Relaxed structures from a DFT study of Sb on La's site in La2O3 (P-3m1); on the O site with 4 La at 2.37 to 2.45 Å

They can include metastable forms, forms that only their symmetry keeps from distorting, and reference structures, such as a clean host or a free molecule. Many lattices were held, and may come from another functional. Learned potentials proposed many of the starting structures, and made any amorphous part.

A supercell with the defect (47 La, 72 O and 1 Sb atoms, charge -2), relaxed in r2SCAN:
120
Lattice="0 13.6321 0 11.8057 -6.816 0 0 -6.816 -12.254" pbc="T T T"
O 9.778 -3.406 -12.251
O 9.833 -10.238 -12.247
O 8.177 -7.03 -12.155
O 0.009 -0.019 -12.185
O 7.888 0.086 -12.235
O 5.927 3.316 -12.237
O 1.587 -3.182 -12.099
O 6.097 -2.984 -12.104
La 5.97 -7.896 -10.854
La 11.798 -4.57 -10.751
La 3.987 -4.477 -10.836
La 7.841 -4.472 -10.814
La 9.856 -1.125 -10.756
La 1.985 5.649 -10.78
La 11.803 -11.306 -10.727
La 9.818 -7.916 -10.687
La 1.878 -1.165 -10.711
La 5.944 -1.1 -10.679
La 3.982 2.257 -10.723
La 7.873 2.282 -10.709
O 2.028 -5.677 -10.202
O 3.981 4.542 -10.151
O 5.903 -5.626 -10.119
O 3.916 -2.259 -10.09
O 9.834 1.134 -10.058
O 1.979 1.151 -10.086
O 0.037 4.523 -10.143
O 7.847 -9.096 -10.035
O 9.82 -5.615 -10.046
O 7.926 -2.221 -10.004
O 5.93 1.182 -10.019
O 11.73 -9.092 -9.937
O 5.905 -7.863 -8.414
O 9.945 -1.162 -8.354
O 1.985 5.682 -8.371
O 0.051 -4.567 -8.28
O 7.847 -4.507 -8.309
O 1.916 -1.162 -8.3
O 0.003 2.277 -8.292
O 9.81 -7.9 -8.178
O 3.932 -4.534 -8.249
O 5.887 -1.106 -8.184
O 3.964 2.254 -8.247
O 7.88 2.285 -8.195
La 5.922 -5.648 -7.677
La 1.967 1.107 -7.655
La 0.046 4.545 -7.659
La 3.995 4.567 -7.698
La 1.985 7.931 -7.672
La 11.769 -9.11 -7.58
La 9.806 -5.619 -7.634
La 3.896 -2.259 -7.621
La 7.923 -2.22 -7.612
La 9.862 1.098 -7.628
La 7.808 4.593 -7.624
La 5.945 1.153 -7.53
O 8.172 -0.136 -6.266
O 5.826 3.714 -6.257
O 7.788 -6.746 -6.155
O 0.088 6.76 -6.157
O 1.957 -3.423 -6.1
O 5.876 -3.362 -6.054
O 9.856 -3.404 -6.147
O 3.648 -0.072 -6.136
O 0.044 0.03 -6.051
O 2.047 3.38 -6.107
O 9.884 3.38 -6.095
O 3.908 6.725 -6.089
O 5.968 1.136 -4.951
La 9.875 -1.167 -4.652
La 3.915 2.217 -4.747
La 9.829 -7.939 -4.634
La 3.916 -4.558 -4.643
La 11.801 -4.56 -4.617
La 7.833 -4.528 -4.63
La 5.866 -1.173 -4.563
La 1.939 -1.114 -4.602
La 7.969 2.298 -4.647
La 2.017 5.627 -4.589
La 5.864 5.684 -4.63
La 0.022 9.064 -4.615
O 7.854 4.583 -4.056
O 9.812 -5.678 -3.991
O 3.895 -2.302 -3.955
O 7.865 -2.246 -3.978
O 9.882 1.091 -4.009
O 0.055 4.513 -3.987
O 11.76 4.516 -3.961
O 1.967 7.916 -3.95
O 5.882 7.979 -3.975
O 1.988 1.205 -3.866
O 3.963 4.354 -3.805
O 7.961 2.322 -2.328
O 11.753 -4.558 -2.184
O 7.874 -4.532 -2.209
O 1.873 -1.185 -2.173
O 9.863 -1.153 -2.229
O 11.774 2.232 -2.152
O 1.991 5.687 -2.156
O 5.909 5.727 -2.217
O 9.806 5.681 -2.191
O 3.913 9.042 -2.201
O 5.913 -1.269 -2.11
La 9.793 -5.688 -1.511
La 3.859 -2.348 -1.544
La 7.92 -2.261 -1.497
Sb 5.175 0.829 -1.518
La 1.839 1.064 -1.479
La 9.738 1.098 -1.538
La 0 4.54 -1.5
La 7.819 4.493 -1.55
La 11.734 4.499 -1.522
La 1.949 7.944 -1.495
La 5.918 7.981 -1.509
La 3.99 4.673 -1.4
O 3.746 2.39 -1.027
O 3.903 -0.237 -0.125
O 11.787 -6.83 -0.043
O 3.984 6.849 -0.028
O 1.969 10.19 -0.042
